Relaxed structures: Hf(0001) on MgO(001) (rock salt structure)

The metal film is strained to fit the substrate, and the learned potential PET-MAD placed it. DFT then relaxed the substrate's upper half and the film's two nearest planes, with the rest of the film rigid.

The substrate's slab alone (44 Mg and 44 O atoms), relaxed in r2SCAN+rVV10:
88
Lattice="2.9665 8.8994 0 -8.8994 5.9329 0 0 0 27.9735" pbc="T T F"
Mg 0 0 5.54
O -1.483 1.483 5.5
Mg -2.966 2.966 5.54
Mg 0 2.966 5.54
O -4.45 4.45 5.5
O -1.483 4.45 5.5
O 1.483 4.45 5.5
Mg -5.933 5.933 5.54
Mg -2.966 5.933 5.54
Mg 0 5.933 5.54
O -7.416 7.416 5.5
O -4.45 7.416 5.5
O -1.483 7.416 5.5
O 1.483 7.416 5.5
Mg -5.933 8.899 5.54
Mg -2.966 8.899 5.54
Mg 0 8.899 5.54
O -4.45 10.383 5.5
O -1.483 10.383 5.5
Mg -5.933 11.866 5.54
Mg -2.966 11.866 5.54
O -4.45 13.349 5.5
O 0 0 7.622
Mg -1.483 1.483 7.622
O -2.966 2.966 7.622
O 0 2.966 7.622
Mg -4.45 4.45 7.622
Mg -1.483 4.45 7.622
Mg 1.483 4.45 7.622
O -5.933 5.933 7.622
O -2.966 5.933 7.622
O 0 5.933 7.622
Mg -7.416 7.416 7.622
Mg -4.45 7.416 7.622
Mg -1.483 7.416 7.622
Mg 1.483 7.416 7.622
O -5.933 8.899 7.622
O -2.967 8.899 7.622
O 0 8.899 7.622
Mg -4.45 10.383 7.622
Mg -1.483 10.383 7.622
O -5.933 11.866 7.622
O -2.966 11.866 7.622
Mg -4.45 13.349 7.622
Mg 0 0 9.72
O -1.483 1.483 9.72
Mg -2.966 2.966 9.72
Mg 0 2.966 9.72
O -4.45 4.45 9.72
O -1.483 4.45 9.72
O 1.483 4.45 9.72
Mg -5.933 5.933 9.72
Mg -2.966 5.933 9.72
Mg 0 5.933 9.72
O -7.416 7.416 9.72
O -4.45 7.416 9.72
O -1.483 7.416 9.72
O 1.483 7.416 9.72
Mg -5.933 8.899 9.72
Mg -2.967 8.899 9.72
Mg 0 8.899 9.72
O -4.45 10.383 9.72
O -1.483 10.383 9.72
Mg -5.933 11.866 9.72
Mg -2.966 11.866 9.72
O -4.45 13.349 9.72
O 0 0 11.841
Mg -1.483 1.483 11.801
O -2.967 2.966 11.841
O 0 2.966 11.841
Mg -4.45 4.45 11.801
Mg -1.483 4.45 11.801
Mg 1.483 4.45 11.801
O -5.933 5.933 11.841
O -2.967 5.933 11.841
O 0 5.933 11.841
Mg -7.416 7.416 11.801
Mg -4.45 7.416 11.801
Mg -1.483 7.416 11.801
Mg 1.483 7.416 11.801
O -5.933 8.899 11.841
O -2.967 8.899 11.841
O 0 8.899 11.841
Mg -4.45 10.383 11.801
Mg -1.483 10.383 11.801
O -5.933 11.866 11.841
O -2.967 11.866 11.841
Mg -4.45 13.349 11.801

The strained film alone (48 Hf atoms), relaxed in r2SCAN+rVV10:
48
Lattice="2.9665 8.8994 0 -8.8994 5.9329 0 0 0 27.9735" pbc="T T F"
Hf -0.54 1.934 13.986
Hf -2.517 4.159 13.986
Hf 0.449 4.901 13.986
Hf -7.462 5.642 13.986
Hf -4.495 6.384 13.986
Hf -1.529 7.126 13.986
Hf 1.438 7.867 13.986
Hf -6.473 8.609 13.986
Hf -3.506 9.35 13.986
Hf -0.54 10.092 13.986
Hf -5.484 11.575 13.986
Hf -2.517 12.317 13.986
Hf -2.284 2.395 16.432
Hf 0.682 3.137 16.432
Hf -4.262 4.62 16.432
Hf -1.295 5.362 16.432
Hf 1.671 6.103 16.432
Hf -6.24 6.845 16.432
Hf -3.273 7.587 16.432
Hf -0.307 8.328 16.432
Hf 2.66 9.07 16.432
Hf -5.251 9.811 16.432
Hf -2.284 10.553 16.432
Hf -4.262 12.778 16.432
Hf -0.446 1.981 19.115
Hf -2.424 4.206 19.115
Hf 0.542 4.947 19.115
Hf -7.368 5.689 19.115
Hf -4.402 6.43 19.115
Hf -1.435 7.172 19.115
Hf 1.531 7.914 19.115
Hf -6.379 8.655 19.115
Hf -3.413 9.397 19.115
Hf -0.446 10.138 19.115
Hf -5.39 11.622 19.115
Hf -2.424 12.363 19.115
Hf -0.117 0.25 21.628
Hf -2.094 2.475 21.628
Hf 0.872 3.217 21.628
Hf -4.072 4.7 21.628
Hf -1.106 5.442 21.628
Hf 1.861 6.183 21.628
Hf -6.05 6.925 21.628
Hf -3.083 7.666 21.628
Hf -0.117 8.408 21.628
Hf -5.061 9.891 21.628
Hf -2.094 10.633 21.628
Hf -4.072 12.858 21.628
